Relaxed point defects in Y2Ti3O9 (Pnma)

Each is one defect in a periodic cell, named by the atoms that it adds and removes. Nearby atoms may have rearranged, and its site needn't be the most stable one. Unless it was free, the lattice is the bulk crystal's, which may come from another functional.

One O vacancy (O71Ti24Y16), relaxed in r2SCAN:
111
Lattice="0 7.6131 -5.2654 0 7.6131 5.2654 16.3777 15.2263 0" pbc="T T T"
O 5.646 13.332 -4.842
O 7.135 15.484 -4.267
O 1.594 8.181 -4.156
O 12.414 18.777 -4.101
O 4.254 11.161 -3.788
O 9.749 15.707 -3.709
O 9.769 18.522 -3.703
O 15.381 23.074 -3.613
O 13.847 20.939 -3.198
O 8.176 13.315 -3.034
Ti 2.631 11.398 -2.854
Y 5.282 13.464 -2.7
Y 11.262 17.113 -2.712
Ti 13.653 18.98 -2.72
Ti 13.657 22.886 -2.672
Ti 2.718 7.577 -2.635
Y 0.245 9.505 -2.648
O 3.017 13.218 -2.646
Ti 8.196 15.284 -2.607
Ti 8.282 19.071 -2.577
Y 16.109 20.947 -2.604
O 13.589 17.136 -2.316
O 8.074 17.14 -2.148
O 2.601 9.65 -2.024
O 1.005 4.038 -1.686
O 1.028 7.418 -1.658
O 0.995 11.662 -1.705
O 6.401 11.919 -1.486
O 6.616 14.765 -1.486
O 12.133 14.985 -1.453
O 12.137 19.297 -1.458
O 12.144 22.584 -1.456
O 3.93 7.375 -1.171
O 3.943 15.081 -1.109
O 14.787 19.539 -1.099
O 14.816 22.321 -1.102
O 14.795 27.15 -1.098
O 9.199 15.007 -0.965
O 9.132 11.647 -0.944
O 9.2 19.285 -0.94
O 10.715 17.145 -0.529
O 16.248 17.13 -0.491
O 5.308 9.555 -0.382
O 16.261 24.73 -0.438
O 5.451 17.128 -0.303
Y 13.299 13.33 -0.107
Y 7.923 13.363 -0.062
Ti 16.266 19.021 -0.062
Y 13.31 20.961 -0.085
Ti 5.474 7.706 -0.037
Ti 0.016 11.426 -0.025
Ti 10.902 11.481 -0.039
Ti 10.918 15.181 -0.019
Y 3.118 17.08 -0.026
Ti 5.512 18.953 -0.014
Ti 10.963 19.078 -0.038
Y 7.917 20.957 -0.023
Ti 10.924 22.771 -0.029
Ti 16.368 22.805 -0.002
Y 8.509 9.487 0.056
Ti 5.487 15.262 0.087
Y 8.461 17.131 0.069
Y 3.016 9.398 0.189
Ti 5.635 11.322 0.151
O 10.962 13.326 0.318
O 10.986 20.935 0.337
O 0.127 5.683 0.45
O 0.156 13.326 0.453
O 5.669 13.315 0.617
O 1.601 3.308 1.019
O 7.188 11.118 1.02
O 7.196 15.464 1
O 7.159 18.809 0.989
O 1.566 8.002 1.127
O 1.533 10.89 1.077
O 4.1 11.213 1.24
O 12.427 15.487 1.178
O 12.416 18.757 1.184
O 12.424 23.1 1.177
O 4.254 7.802 1.467
O 4.256 15.508 1.492
O 9.764 15.75 1.563
O 9.731 18.546 1.592
O 15.369 18.782 1.639
O 15.356 26.418 1.646
O 15.352 23.054 1.651
O 13.823 20.929 2.094
O 8.342 13.314 2.164
O 2.775 13.351 2.304
Y 0.261 9.495 2.544
Ti 2.679 11.493 2.625
Ti 8.213 15.238 2.637
Y 11.277 17.126 2.559
Ti 8.217 19.004 2.625
Ti 13.657 18.972 2.613
Ti 13.649 22.904 2.602
Ti 2.735 7.511 2.721
Y 16.061 20.937 2.679
Y 5.109 13.347 2.789
O 13.612 17.126 2.961
O 2.54 9.495 3.086
O 8.022 17.132 3.114
O 1.033 7.345 3.621
O 6.633 11.918 3.716
O 6.621 14.745 3.72
O 12.119 19.28 3.803
O 3.957 11.615 4.023
O 14.811 22.341 4.182
O 9.197 14.991 4.305
O 10.721 17.131 4.727
Ti 16.369 22.835 5.261
